Relaxed point defects in ZnTa2O6 (Pbcn)

Each is one defect in a periodic cell, named by the atoms that it adds and removes. Nearby atoms may have rearranged, and its site needn't be the most stable one. Unless it was free, the lattice is the bulk crystal's, which may come from another functional.

O in place of one Ta atom (O97Ta31Zn16, charge -5), loosely relaxed in r2SCAN:
144
Lattice="0 -11.4667 0 0 -5.7333 10.0692 -14.1808 0 0" pbc="T T T"
O -1.393 -9.185 0.334
O -5.716 -0.59 0.341
O -10.676 -9.295 0.393
O -5.94 -9.249 0.407
O -10.509 -6.412 0.421
O -5.735 -6.315 0.35
O -10.702 -3.562 0.431
O -5.946 -3.519 0.401
O -1.365 -3.442 0.365
O -10.517 -0.7 0.389
O -1.137 -0.639 0.37
O -1.167 -6.382 0.466
Zn -14.099 -10.506 1.241
Ta -4.83 -10.441 1.196
Ta -2.302 -7.595 1.207
Ta -4.83 -4.697 1.216
Zn -7.136 -1.947 1.228
Ta -2.242 -1.812 1.196
Ta -9.369 -10.435 1.313
Zn -7.153 -7.645 1.259
Zn -14.072 -4.759 1.308
Ta -9.388 -4.762 1.271
Ta -11.854 -1.828 1.28
Ta -11.978 -7.784 1.491
O -13.101 -12.155 1.883
O -13.02 -9.138 2.029
O -8.208 -3.559 2.027
O -3.62 -12.172 2.076
O -8.309 -12.09 2.103
O -8.159 -9.257 2.062
O -3.477 -9.308 2.087
O -13.047 -6.366 2.062
O -3.638 -6.436 2.087
O -3.461 -3.568 2.085
O -8.389 -6.292 2.185
O -12.799 -3.425 2.173
O -10.377 -10.908 2.811
O -5.711 -10.862 2.863
O -1.196 -10.818 2.901
O -1.41 -7.986 2.87
O -5.936 -7.924 2.934
O -10.602 -7.814 2.89
O -5.727 -5.12 2.873
O -1.135 -5.037 2.939
O -10.699 -2.166 2.942
O -5.904 -2.221 2.913
O -1.352 -2.24 2.862
O -10.532 -4.996 2.954
Ta -4.827 -12.479 3.717
Zn -14.117 -12.377 3.693
Ta -9.369 -12.383 3.731
Ta -2.249 -9.613 3.725
Zn -14.159 -6.658 3.727
Ta -4.829 -6.735 3.733
Ta -2.261 -3.856 3.736
Zn -7.138 -9.516 3.77
Ta -9.375 -6.744 3.816
Ta -11.888 -3.846 3.837
Zn -7.182 -3.753 3.767
O -12.781 -11.046 4.135
O -8.158 -13.598 4.518
O -3.455 -13.595 4.598
O -3.618 -10.735 4.606
O -8.175 -7.899 4.59
O -3.467 -7.864 4.614
O -13.066 -5.028 4.566
O -3.628 -4.991 4.599
O -12.861 -13.761 4.67
O -8.392 -10.826 4.661
O -12.985 -7.859 4.681
O -8.438 -5.091 4.68
O -5.719 -12.053 5.377
O -5.932 -9.249 5.442
O -1.358 -9.194 5.396
O -10.556 -6.394 5.429
O -5.727 -6.318 5.388
O -10.706 -3.531 5.443
O -5.955 -3.507 5.448
O -1.366 -3.439 5.386
O -10.374 -12.199 5.472
O -1.141 -12.095 5.469
O -1.171 -6.347 5.46
O -12.689 -11.3 5.55
O -10.624 -9.178 5.708
Ta -11.945 -7.701 6.125
Ta -2.246 -13.296 6.245
Ta -4.82 -10.439 6.235
Ta -2.254 -7.558 6.243
Ta -4.844 -4.692 6.235
Zn -7.216 -13.344 6.273
Ta -11.983 -13.098 6.276
Ta -9.393 -10.432 6.286
Zn -7.16 -7.674 6.31
Zn -14.027 -4.851 6.322
Ta -9.397 -4.69 6.317
Zn -0.041 -10.498 6.387
O -8.209 -14.992 7.085
O -3.48 -15.048 7.115
O -12.798 -14.905 7.142
O -3.634 -12.18 7.122
O -8.165 -9.3 7.101
O -3.472 -9.307 7.128
O -13.001 -6.448 7.098
O -3.62 -6.434 7.123
O -12.872 -9.167 7.236
O -8.446 -6.317 7.152
O -8.412 -12.039 7.258
O -13.119 -12.329 7.476
O -1.406 -13.732 7.921
O -10.698 -13.587 7.909
O -5.716 -10.856 7.899
O -1.367 -7.99 7.903
O -5.733 -5.123 7.897
O -1.123 -5.057 7.947
O -5.971 -13.661 7.96
O -10.565 -10.777 7.978
O -1.171 -10.791 8.011
O -5.942 -7.921 7.956
O -10.523 -4.992 7.965
O -10.718 -7.885 8.071
Ta -2.259 -15.356 8.735
Ta -4.827 -6.735 8.749
Ta -11.909 -15.251 8.802
Zn -7.175 -15.272 8.818
Ta -4.849 -12.482 8.75
Ta -11.881 -9.578 8.818
Zn -7.151 -9.563 8.794
Ta -2.28 -9.589 8.782
Zn -14.038 -6.66 8.777
Ta -9.367 -6.747 8.814
Ta -9.415 -12.492 8.87
Zn -14.138 -12.417 9.034
O -13.051 -16.475 9.548
O -3.629 -16.477 9.629
O -8.212 -13.666 9.626
O -3.497 -13.607 9.639
O -8.194 -7.936 9.577
O -3.466 -7.865 9.64
O -8.411 -16.624 9.682
O -12.738 -13.718 9.715
O -8.422 -10.859 9.707
O -13.071 -10.685 9.666
O -3.63 -10.735 9.652
O -12.803 -7.985 9.721

O in place of one Ta atom (O97Ta31Zn16, charge -2, atomic moments summing to 0.9 μB), loosely relaxed in r2SCAN:
144
Lattice="0 -11.4667 0 0 -5.7333 10.0692 -14.1808 0 0" pbc="T T T"
O -5.954 -9.269 0.427
O -1.365 -9.202 0.357
O -10.57 -6.441 0.443
O -1.118 -6.403 0.439
O -5.725 -6.346 0.356
O -5.952 -3.548 0.42
O -1.363 -3.485 0.352
O -10.549 -0.725 0.412
O -1.137 -0.702 0.397
O -5.712 -0.604 0.352
O -10.734 -9.313 0.451
O -10.718 -3.588 0.454
Zn -0.04 -10.603 1.238
Ta -4.826 -10.45 1.209
Ta -2.268 -7.578 1.203
Zn -14.122 -4.792 1.245
Ta -4.827 -4.728 1.222
Zn -7.086 -1.939 1.237
Ta -2.278 -1.869 1.197
Ta -9.371 -10.462 1.347
Zn -7.13 -7.67 1.281
Ta -9.352 -4.716 1.323
Ta -11.88 -1.845 1.309
Ta -11.82 -7.595 1.372
O -13.083 -12.176 2.069
O -3.621 -12.197 2.083
O -8.327 -12.109 2.137
O -8.191 -9.273 2.101
O -3.472 -9.316 2.092
O -3.625 -6.452 2.099
O -13.031 -6.422 2.07
O -3.459 -3.595 2.098
O -8.199 -3.536 2.078
O -8.435 -6.309 2.183
O -12.82 -3.467 2.175
O -12.951 -9.315 2.278
O -10.413 -10.957 2.827
O -5.706 -10.875 2.877
O -1.196 -10.842 2.924
O -1.381 -8.008 2.865
O -10.648 -7.838 2.894
O -5.726 -5.137 2.88
O -1.128 -5.07 2.942
O -1.364 -2.289 2.855
O -10.701 -2.199 2.945
O -5.919 -2.227 2.948
O -5.948 -7.937 2.957
O -10.551 -5.013 2.958
O -12.376 -9.717 3.574
Ta -4.816 -12.491 3.731
Zn -0.018 -12.472 3.707
Ta -9.358 -12.412 3.749
Ta -2.27 -9.617 3.723
Ta -4.831 -6.747 3.743
Zn -0.029 -6.63 3.747
Ta -2.258 -3.891 3.747
Zn -7.119 -9.548 3.792
Ta -9.374 -6.766 3.839
Ta -11.89 -3.856 3.821
Zn -7.136 -3.758 3.806
O -13.074 -10.566 4.259
O -8.212 -13.625 4.582
O -3.429 -13.597 4.614
O -3.614 -10.75 4.618
O -8.191 -7.92 4.613
O -3.461 -7.883 4.618
O -13.082 -4.974 4.607
O -3.626 -5.006 4.616
O -12.804 -13.664 4.669
O -8.443 -10.849 4.68
O -8.443 -5.11 4.684
O -13.016 -7.755 4.75
O -5.715 -12.067 5.388
O -1.054 -12.096 5.443
O -1.35 -9.203 5.384
O -10.554 -6.395 5.437
O -5.72 -6.323 5.404
O -1.345 -3.438 5.387
O -10.555 -12.143 5.475
O -5.94 -9.263 5.465
O -1.184 -6.343 5.496
O -10.725 -3.546 5.482
O -5.948 -3.516 5.476
O -10.661 -9.167 5.681
Ta -2.211 -13.283 6.239
Ta -4.822 -10.455 6.246
Ta -11.95 -7.643 6.182
Zn -7.149 -13.372 6.279
Ta -11.885 -13.289 6.334
Zn -0.004 -10.46 6.332
Ta -9.42 -10.391 6.299
Zn -7.125 -7.674 6.319
Ta -2.264 -7.576 6.253
Zn -14.087 -4.864 6.349
Ta -9.368 -4.722 6.334
Ta -4.825 -4.699 6.258
O -8.219 -15.007 7.115
O -3.446 -15.037 7.119
O -3.606 -12.195 7.123
O -13.047 -12.077 7.057
O -8.183 -9.305 7.125
O -3.462 -9.329 7.133
O -3.618 -6.448 7.137
O -12.827 -14.894 7.224
O -8.443 -12.087 7.222
O -12.85 -9.215 7.194
O -12.991 -6.415 7.175
O -8.461 -6.335 7.18
O -1.34 -13.725 7.904
O -5.715 -10.883 7.909
O -1.36 -8.026 7.904
O -5.721 -5.133 7.913
O -5.964 -13.677 7.979
O -10.738 -13.603 8.003
O -10.545 -10.767 8.009
O -1.139 -10.836 7.996
O -5.947 -7.935 7.979
O -1.119 -5.065 7.998
O -10.552 -4.996 7.985
O -10.734 -7.895 8.087
Zn -7.155 -15.303 8.834
Ta -2.258 -15.349 8.757
Ta -9.344 -12.471 8.838
Ta -4.832 -12.5 8.759
Zn -14.101 -12.42 8.839
Ta -11.884 -9.584 8.831
Zn -7.116 -9.564 8.801
Ta -2.267 -9.641 8.767
Ta -4.82 -6.752 8.761
Zn -14.108 -6.712 8.788
Ta -11.913 -15.352 8.874
Ta -9.362 -6.776 8.85
O -3.614 -16.484 9.643
O -8.226 -13.668 9.648
O -3.459 -13.623 9.639
O -13.04 -10.782 9.609
O -8.207 -7.964 9.619
O -3.469 -7.904 9.639
O -8.45 -16.634 9.707
O -13.054 -16.534 9.662
O -8.447 -10.878 9.736
O -3.621 -10.766 9.654
O -12.828 -13.775 9.796
O -12.828 -8.02 9.756

O in place of one Ta atom (O97Ta31Zn16, charge -4, atomic moments summing to 0.9 μB), loosely relaxed in r2SCAN:
144
Lattice="0 -11.4667 0 0 -5.7333 10.0692 -14.1808 0 0" pbc="T T T"
O -1.398 -9.198 0.35
O -10.688 -9.298 0.394
O -5.946 -9.262 0.419
O -10.517 -6.42 0.406
O -1.126 -6.408 0.416
O -5.737 -6.328 0.358
O -5.942 -3.529 0.416
O -1.362 -3.462 0.363
O -10.536 -0.708 0.411
O -1.115 -0.662 0.428
O -5.715 -0.603 0.357
O -10.708 -3.57 0.454
Ta -4.827 -10.448 1.211
Ta -2.272 -7.584 1.191
Zn -14.107 -4.779 1.244
Ta -4.824 -4.714 1.222
Zn -7.118 -1.952 1.235
Ta -2.253 -1.837 1.207
Zn -14.091 -10.54 1.321
Ta -9.383 -10.442 1.326
Zn -7.142 -7.664 1.27
Ta -9.369 -4.763 1.274
Ta -11.87 -1.825 1.319
Ta -11.99 -7.713 1.44
O -13.061 -9.059 1.945
O -8.206 -3.564 2.046
O -13.073 -12.169 2.08
O -3.619 -12.187 2.092
O -8.319 -12.108 2.123
O -8.175 -9.272 2.08
O -3.477 -9.319 2.093
O -3.635 -6.447 2.086
O -13.032 -6.307 2.061
O -3.463 -3.58 2.093
O -8.399 -6.308 2.181
O -12.812 -3.445 2.168
O -10.392 -10.936 2.814
O -5.718 -10.873 2.873
O -1.413 -7.986 2.868
O -5.945 -7.936 2.943
O -10.636 -7.81 2.866
O -5.728 -5.128 2.877
O -1.147 -5.062 2.927
O -10.527 -5.021 2.948
O -1.362 -2.269 2.876
O -5.929 -2.226 2.941
O -1.164 -10.814 2.954
O -10.694 -2.195 2.95
Ta -4.829 -12.492 3.73
Ta -9.364 -12.396 3.733
Ta -2.263 -9.61 3.731
Ta -4.831 -6.744 3.732
Zn -0.012 -6.642 3.703
Ta -2.269 -3.888 3.746
Zn -0.002 -12.464 3.766
Zn -7.135 -9.535 3.782
Ta -9.387 -6.772 3.809
Ta -11.886 -3.891 3.802
Zn -7.177 -3.764 3.786
O -12.392 -10.233 4.02
O -8.207 -13.615 4.568
O -3.47 -13.623 4.607
O -3.623 -10.747 4.613
O -8.191 -7.924 4.595
O -3.479 -7.869 4.621
O -13.079 -5.009 4.589
O -3.639 -5.009 4.611
O -12.811 -13.757 4.67
O -8.427 -10.849 4.677
O -13.017 -7.772 4.712
O -8.44 -5.115 4.679
O -13.209 -11.017 4.761
O -5.726 -12.067 5.389
O -1.382 -9.177 5.397
O -10.558 -6.397 5.425
O -5.735 -6.33 5.394
O -10.71 -3.563 5.447
O -1.366 -3.462 5.388
O -10.539 -12.15 5.462
O -1.175 -12.131 5.494
O -5.94 -9.264 5.455
O -1.189 -6.337 5.475
O -5.965 -3.523 5.466
O -10.609 -9.15 5.749
Ta -11.954 -7.674 6.14
Ta -4.821 -10.452 6.245
Ta -2.263 -7.561 6.249
Ta -4.848 -4.711 6.249
Zn -7.193 -13.369 6.291
Ta -11.891 -13.289 6.299
Ta -2.273 -13.33 6.262
Ta -9.392 -10.417 6.315
Zn -7.145 -7.682 6.305
Zn -14.06 -4.889 6.332
Ta -9.379 -4.728 6.323
Zn -14.177 -10.463 6.372
O -3.477 -15.064 7.131
O -8.21 -15.02 7.098
O -13.057 -12.173 7.14
O -3.64 -12.193 7.133
O -8.155 -9.306 7.119
O -3.473 -9.322 7.141
O -12.995 -6.445 7.15
O -3.633 -6.444 7.135
O -12.802 -14.93 7.173
O -8.447 -12.066 7.235
O -12.844 -9.197 7.214
O -8.455 -6.341 7.169
O -1.37 -13.745 7.919
O -10.676 -13.635 7.91
O -5.72 -10.872 7.909
O -1.369 -8.003 7.909
O -5.739 -5.138 7.913
O -5.975 -13.676 7.972
O -10.549 -10.769 8.006
O -1.141 -10.806 7.999
O -5.946 -7.933 7.973
O -1.117 -5.076 7.983
O -10.535 -5.002 7.972
O -10.735 -7.879 8.096
Ta -2.257 -15.366 8.759
Zn -7.165 -15.293 8.827
Ta -4.849 -12.497 8.761
Zn -14.092 -12.408 8.844
Ta -11.865 -9.568 8.831
Zn -7.125 -9.564 8.806
Ta -2.271 -9.614 8.774
Ta -9.369 -6.76 8.839
Zn -14.07 -6.671 8.804
Ta -4.825 -6.75 8.764
Ta -11.908 -15.306 8.854
Ta -9.398 -12.498 8.876
O -13.044 -16.509 9.624
O -3.625 -16.492 9.644
O -12.731 -13.676 9.627
O -8.209 -13.676 9.634
O -3.487 -13.618 9.638
O -13.06 -10.727 9.602
O -8.205 -7.954 9.6
O -3.458 -7.881 9.647
O -8.428 -16.633 9.7
O -8.413 -10.876 9.708
O -3.623 -10.751 9.653
O -12.819 -7.99 9.762

Zn in place of one O atom (O95Ta32Zn17, charge +2), loosely relaxed in r2SCAN:
144
Lattice="0 -11.4667 0 0 -5.7333 10.0692 -14.1808 0 0" pbc="T T T"
O -1.385 -3.505 0.349
O -5.969 -9.266 0.439
O -1.372 -9.211 0.373
O -10.532 -6.366 0.383
O -1.127 -6.416 0.444
O -5.734 -6.335 0.366
O -10.71 -3.561 0.409
O -5.97 -3.526 0.444
O -1.18 -0.767 0.353
O -10.564 -0.698 0.414
O -5.739 -0.595 0.358
O -10.771 -9.284 0.497
Zn -0.116 -10.793 1.118
Ta -4.832 -10.452 1.213
Ta -2.331 -7.564 1.175
Zn -0.006 -4.793 1.249
Ta -4.835 -4.713 1.211
Ta -2.322 -1.907 1.218
Ta -9.337 -10.453 1.283
Zn -7.092 -7.652 1.264
Ta -11.764 -7.514 1.257
Ta -9.337 -4.675 1.296
Ta -11.909 -1.858 1.281
Zn -7.086 -1.908 1.262
O -13.083 -12.163 2.066
O -3.629 -12.185 2.101
O -8.224 -9.267 2.085
O -3.477 -9.297 2.106
O -13.063 -6.53 2.121
O -3.618 -6.442 2.106
O -3.47 -3.583 2.1
O -8.213 -3.501 2.097
O -8.463 -12.045 2.165
O -8.47 -6.316 2.154
O -12.81 -3.476 2.16
Zn -13.823 -8.824 2.495
O -5.726 -10.877 2.879
O -10.599 -10.761 2.894
O -1.128 -10.74 2.931
O -1.338 -8 2.863
O -10.719 -7.93 2.934
O -5.732 -5.143 2.874
O -10.566 -5.02 2.917
O -1.113 -5.034 2.95
O -1.376 -2.26 2.87
O -10.717 -2.15 2.934
O -5.97 -7.929 2.951
O -5.967 -2.213 2.95
Ta -4.834 -12.502 3.737
Ta -4.837 -6.749 3.74
Ta -9.353 -12.501 3.827
Zn -14.178 -12.405 3.78
Ta -2.362 -9.647 3.768
Zn -7.082 -9.538 3.766
Ta -9.349 -6.725 3.829
Ta -11.888 -3.85 3.82
Ta -2.274 -3.872 3.754
Zn -7.077 -3.817 3.774
Ta -11.748 -9.638 3.928
Zn -14.171 -6.482 3.87
O -8.217 -13.673 4.602
O -3.464 -13.625 4.621
O -13.035 -10.755 4.561
O -3.641 -10.789 4.631
O -8.224 -7.921 4.597
O -3.454 -7.908 4.585
O -13.034 -5.008 4.642
O -3.62 -5.029 4.615
O -12.805 -13.705 4.687
O -8.464 -10.856 4.657
O -12.809 -7.997 4.674
O -8.455 -5.13 4.679
O -5.743 -12.071 5.393
O -1.369 -9.196 5.366
O -10.567 -6.431 5.448
O -5.728 -6.337 5.396
O -1.357 -3.449 5.401
O -10.55 -12.15 5.451
O -1.127 -12.118 5.458
O -10.674 -9.278 5.502
O -5.968 -9.267 5.462
O -1.139 -6.379 5.499
O -10.704 -3.552 5.466
O -5.957 -3.543 5.463
Ta -2.282 -7.583 6.247
Zn -7.058 -13.422 6.278
Ta -11.901 -13.293 6.347
Ta -2.269 -13.295 6.259
Ta -4.854 -10.453 6.27
Zn -0.006 -10.512 6.283
Zn -7.087 -7.642 6.291
Ta -11.925 -7.545 6.345
Ta -9.36 -4.698 6.347
Ta -4.813 -4.714 6.257
Zn -0.006 -4.732 6.334
Ta -9.299 -10.459 6.357
O -8.219 -14.986 7.123
O -3.461 -15.044 7.133
O -3.638 -12.179 7.138
O -13.042 -12.103 7.115
O -8.192 -9.252 7.125
O -3.476 -9.325 7.114
O -3.63 -6.453 7.129
O -13.067 -6.365 7.114
O -12.819 -14.893 7.229
O -8.405 -12.061 7.179
O -12.815 -9.186 7.189
O -8.464 -6.321 7.193
O -1.362 -13.737 7.914
O -5.754 -10.875 7.92
O -1.372 -8.035 7.89
O -5.727 -5.139 7.906
O -5.972 -13.676 7.99
O -10.709 -13.596 7.999
O -1.13 -10.821 7.981
O -10.528 -10.745 7.961
O -10.728 -7.875 7.969
O -5.97 -7.934 7.984
O -1.129 -5.074 8
O -10.559 -4.997 7.986
Ta -2.277 -15.36 8.764
Zn -7.077 -15.281 8.806
Ta -9.315 -12.474 8.825
Ta -4.843 -12.484 8.766
Zn 0.001 -12.41 8.811
Ta -11.908 -9.631 8.841
Ta -2.283 -9.647 8.756
Zn -7.085 -9.518 8.828
Ta -9.37 -6.756 8.847
Ta -4.828 -6.759 8.769
Zn -0.021 -6.741 8.752
Ta -11.921 -15.351 8.872
O -13.063 -16.554 9.619
O -3.476 -13.626 9.644
O -3.639 -10.776 9.649
O -8.227 -7.92 9.644
O -3.497 -7.925 9.64
O -8.459 -16.584 9.699
O -3.629 -16.492 9.652
O -8.23 -13.669 9.651
O -8.431 -10.858 9.712
O -13.032 -10.818 9.653
O -12.822 -8.019 9.701
O -12.815 -13.745 9.778

Zn in place of one O atom (O95Ta32Zn17, charge +4), loosely relaxed in r2SCAN:
144
Lattice="0 -11.4667 0 0 -5.7333 10.0692 -14.1808 0 0" pbc="T T T"
O -10.771 -9.28 0.408
O -1.354 -9.2 0.376
O -10.566 -6.384 0.377
O -5.743 -6.34 0.37
O -10.758 -3.54 0.403
O -5.981 -3.546 0.449
O -1.381 -3.463 0.361
O -10.571 -0.714 0.412
O -5.731 -0.59 0.377
O -5.972 -9.265 0.468
O -1.138 -6.401 0.483
O -1.124 -0.666 0.49
Ta -11.972 -7.477 1.122
Ta -9.371 -10.452 1.244
Ta -4.815 -10.44 1.238
Ta -2.286 -7.586 1.245
Ta -4.846 -4.731 1.239
Ta -11.936 -1.915 1.169
Zn -7.032 -1.931 1.232
Ta -2.32 -1.852 1.191
Zn -0.047 -10.518 1.291
Zn -7.069 -7.658 1.266
Zn -0.061 -4.775 1.254
Ta -9.337 -4.659 1.279
O -3.608 -12.164 2.119
O -8.44 -12.04 2.132
O -8.283 -9.276 2.083
O -3.432 -9.338 2.128
O -3.638 -6.458 2.127
O -13.047 -6.377 2.076
O -8.436 -6.264 2.143
O -3.495 -3.593 2.111
O -8.242 -3.473 2.1
O -13.022 -12.157 2.162
O -12.793 -9.133 2.174
O -12.806 -3.445 2.161
O -10.65 -7.74 2.842
O -1.41 -2.343 2.834
O -5.726 -10.868 2.891
O -1.354 -8.018 2.898
O -5.745 -5.162 2.9
O -10.537 -4.968 2.931
O -10.702 -2.072 2.941
O -10.636 -10.698 2.98
O -5.978 -7.942 2.96
O -1.14 -5.082 2.96
O -5.953 -2.187 2.951
O -0.982 -10.78 3.081
Ta -11.605 -9.086 3.647
Ta -4.808 -12.479 3.747
Zn -11.907 -12.086 3.747
Ta -2.317 -3.933 3.741
Zn -0.338 -12.566 3.78
Ta -9.17 -12.517 3.818
Ta -2.251 -9.617 3.769
Zn -7.061 -9.528 3.754
Ta -4.823 -6.78 3.761
Zn -0.062 -6.657 3.765
Ta -11.905 -3.904 3.817
Zn -6.983 -3.79 3.762
Ta -9.224 -6.578 3.869
O -8.136 -13.718 4.648
O -3.452 -13.621 4.621
O -3.602 -10.76 4.63
O -8.226 -7.907 4.58
O -3.453 -7.919 4.634
O -13.057 -5.052 4.602
O -3.635 -5.06 4.64
O -12.839 -13.641 4.653
O -8.438 -10.882 4.663
O -12.853 -8.029 4.694
O -8.406 -5.061 4.73
O -10.619 -12.186 5.344
O -5.724 -12.059 5.398
O -10.765 -9.365 5.427
O -1.335 -9.198 5.43
O -10.584 -6.46 5.411
O -5.735 -6.336 5.41
O -1.362 -3.443 5.37
O -1.099 -12.098 5.531
O -5.976 -9.265 5.474
O -1.131 -6.402 5.488
O -10.737 -3.552 5.462
O -5.938 -3.527 5.492
Zn -7.004 -13.395 6.328
Ta -2.291 -13.316 6.272
Ta -9.341 -10.442 6.336
Ta -4.827 -10.441 6.254
Zn -7.059 -7.653 6.29
Ta -2.289 -7.569 6.277
Zn -0.077 -4.784 6.277
Ta -4.815 -4.718 6.276
Ta -11.93 -13.342 6.444
Ta -11.921 -7.529 6.394
Ta -9.37 -4.652 6.397
Zn -0.16 -10.46 6.452
O -13.04 -12.017 7.001
O -3.454 -15.036 7.136
O -3.626 -12.181 7.145
O -3.472 -9.307 7.139
O -8.244 -9.234 7.099
O -13.053 -6.348 7.147
O -8.245 -14.952 7.177
O -12.856 -14.907 7.197
O -8.473 -12.062 7.154
O -12.845 -9.195 7.163
O -3.629 -6.438 7.157
O -8.485 -6.304 7.182
O -1.361 -13.748 7.91
O -5.733 -10.877 7.91
O -10.563 -10.755 7.933
O -1.371 -8.022 7.922
O -5.742 -5.134 7.926
O -5.961 -13.671 8.018
O -10.732 -13.59 7.989
O -10.741 -7.891 7.964
O -5.985 -7.927 8
O -1.133 -5.063 8.005
O -10.593 -5.015 7.97
O -1.181 -10.844 8.078
Ta -2.282 -15.354 8.797
Zn -7.044 -15.261 8.834
Ta -9.315 -12.467 8.849
Ta -4.815 -12.485 8.793
Zn -0.112 -12.414 8.816
Ta -11.933 -9.673 8.803
Ta -2.33 -9.618 8.799
Zn -7.045 -9.542 8.794
Ta -9.348 -6.771 8.841
Ta -4.846 -6.741 8.779
Zn -0.1 -6.665 8.801
Ta -11.954 -15.406 8.87
O -12.899 -13.728 9.632
O -13.049 -10.848 9.62
O -8.228 -7.943 9.632
O -3.488 -7.902 9.649
O -13.06 -16.573 9.694
O -8.471 -16.59 9.688
O -3.629 -16.496 9.665
O -8.225 -13.655 9.661
O -3.461 -13.629 9.668
O -8.458 -10.839 9.684
O -3.653 -10.766 9.673
O -12.876 -8.025 9.66

Zn in place of one O atom (O95Ta32Zn17, charge -2), loosely relaxed in r2SCAN:
144
Lattice="0 -11.4667 0 0 -5.7333 10.0692 -14.1808 0 0" pbc="T T T"
O -10.697 -9.272 0.216
O -1.405 -9.211 0.343
O -5.977 -9.263 0.449
O -10.484 -6.413 0.413
O -1.148 -6.4 0.414
O -5.732 -6.325 0.365
O -10.717 -3.558 0.417
O -5.957 -3.515 0.437
O -1.363 -3.477 0.356
O -1.166 -0.685 0.419
O -5.734 -0.597 0.356
O -10.598 -0.677 0.466
Zn -0.072 -10.61 1.217
Ta -4.844 -10.45 1.22
Ta -2.272 -7.583 1.2
Ta -4.841 -4.714 1.217
Zn -7.13 -1.89 1.244
Ta -2.285 -1.874 1.216
Zn -7.137 -7.652 1.288
Zn -14.083 -4.906 1.255
Ta -9.351 -4.72 1.276
Ta -11.929 -1.862 1.288
Ta -9.523 -10.363 1.42
Ta -11.853 -7.766 1.351
O -13.032 -9.327 1.97
O -13.034 -6.472 2.048
O -13.108 -12.209 2.1
O -3.636 -12.194 2.093
O -8.424 -12.06 2.146
O -3.48 -9.324 2.089
O -8.253 -9.248 2.131
O -3.629 -6.451 2.096
O -3.465 -3.591 2.092
O -12.823 -3.501 2.14
O -8.223 -3.495 2.051
O -8.335 -6.229 2.184
O -5.733 -10.867 2.882
O -1.387 -8.012 2.865
O -5.951 -7.93 2.949
O -5.723 -5.119 2.885
O -1.127 -5.081 2.939
O -1.376 -2.283 2.876
O -10.728 -2.17 2.925
O -5.964 -2.192 2.948
O -10.585 -10.901 3.037
O -1.164 -10.837 2.99
O -10.538 -7.628 3.007
O -10.491 -4.956 2.957
Ta -11.731 -9.272 3.419
Ta -9.36 -12.456 3.748
Ta -4.829 -12.485 3.745
Ta -2.286 -9.616 3.719
Zn -14.115 -6.693 3.724
Ta -4.828 -6.74 3.732
Ta -2.262 -3.911 3.728
Zn -0.05 -12.421 3.771
Zn -7.119 -9.528 3.793
Ta -11.894 -3.885 3.783
Zn -7.132 -3.726 3.77
Ta -9.221 -6.635 3.88
O -8.246 -13.628 4.635
O -3.475 -13.628 4.61
O -3.636 -10.753 4.613
O -12.766 -7.94 4.617
O -8.14 -7.899 4.648
O -3.481 -7.882 4.619
O -13.041 -5.056 4.577
O -3.631 -5.018 4.619
O -12.811 -13.74 4.661
O -8.448 -10.872 4.681
O -8.379 -5.017 4.746
Zn -12.358 -11.095 5.048
O -5.731 -12.065 5.4
O -1.384 -9.189 5.381
O -1.143 -6.412 5.432
O -5.729 -6.32 5.398
O -1.365 -3.475 5.385
O -10.642 -12.158 5.466
O -1.164 -12.132 5.469
O -10.659 -9.272 5.491
O -5.947 -9.266 5.47
O -10.472 -6.39 5.508
O -10.71 -3.571 5.453
O -5.964 -3.5 5.472
Ta -2.283 -7.569 6.244
Ta -4.854 -4.7 6.248
Zn -7.153 -13.375 6.32
Ta -2.284 -13.333 6.253
Ta -9.342 -10.417 6.334
Ta -4.826 -10.45 6.256
Zn -0.119 -10.448 6.314
Ta -11.853 -7.597 6.277
Zn -7.101 -7.639 6.339
Zn -14.178 -4.864 6.259
Ta -11.893 -13.489 6.385
Ta -9.366 -4.69 6.398
O -13.014 -12.163 7.017
O -12.872 -15.004 7.149
O -3.476 -15.048 7.122
O -3.63 -12.192 7.134
O -8.186 -9.251 7.126
O -3.46 -9.32 7.131
O -13.065 -6.463 7.056
O -3.625 -6.442 7.135
O -8.218 -14.972 7.178
O -8.463 -12.048 7.2
O -12.802 -9.206 7.166
O -8.425 -6.287 7.243
O -1.369 -13.751 7.901
O -10.68 -13.644 7.937
O -5.728 -10.866 7.916
O -1.363 -8.021 7.894
O -5.736 -5.132 7.913
O -10.598 -5.024 7.937
O -5.966 -13.673 7.991
O -1.131 -10.826 7.997
O -10.546 -10.741 7.964
O -10.719 -7.853 7.999
O -5.949 -7.931 7.989
O -1.15 -5.091 7.97
Ta -2.277 -15.366 8.752
Ta -4.842 -12.49 8.771
Zn -14.121 -12.426 8.808
Ta -11.888 -9.597 8.829
Ta -2.269 -9.632 8.782
Zn -7.114 -9.523 8.825
Zn -14.159 -6.717 8.765
Ta -4.822 -6.74 8.771
Ta -11.998 -15.365 8.89
Zn -7.171 -15.288 8.88
Ta -9.382 -12.478 8.883
Ta -9.364 -6.67 8.904
O -13.074 -16.651 9.608
O -3.642 -16.488 9.643
O -12.884 -13.777 9.58
O -3.482 -13.622 9.641
O -13.046 -10.792 9.572
O -8.224 -7.907 9.618
O -3.47 -7.898 9.639
O -8.521 -16.559 9.745
O -8.191 -13.624 9.655
O -8.425 -10.84 9.688
O -3.629 -10.75 9.651
O -12.841 -8.019 9.708
